Relaxed crystal structures

Sc2AsS (R-3m), relaxed in PBEsol:
{"group": "R-3m", "cell": {"a": 3.738, "c": 18.282}, "sites": [["Sc", "6c", 0, 0, 0.2485], ["As", "3a", 0, 0, 0], ["S", "3b", 0, 0, 0.5]]}
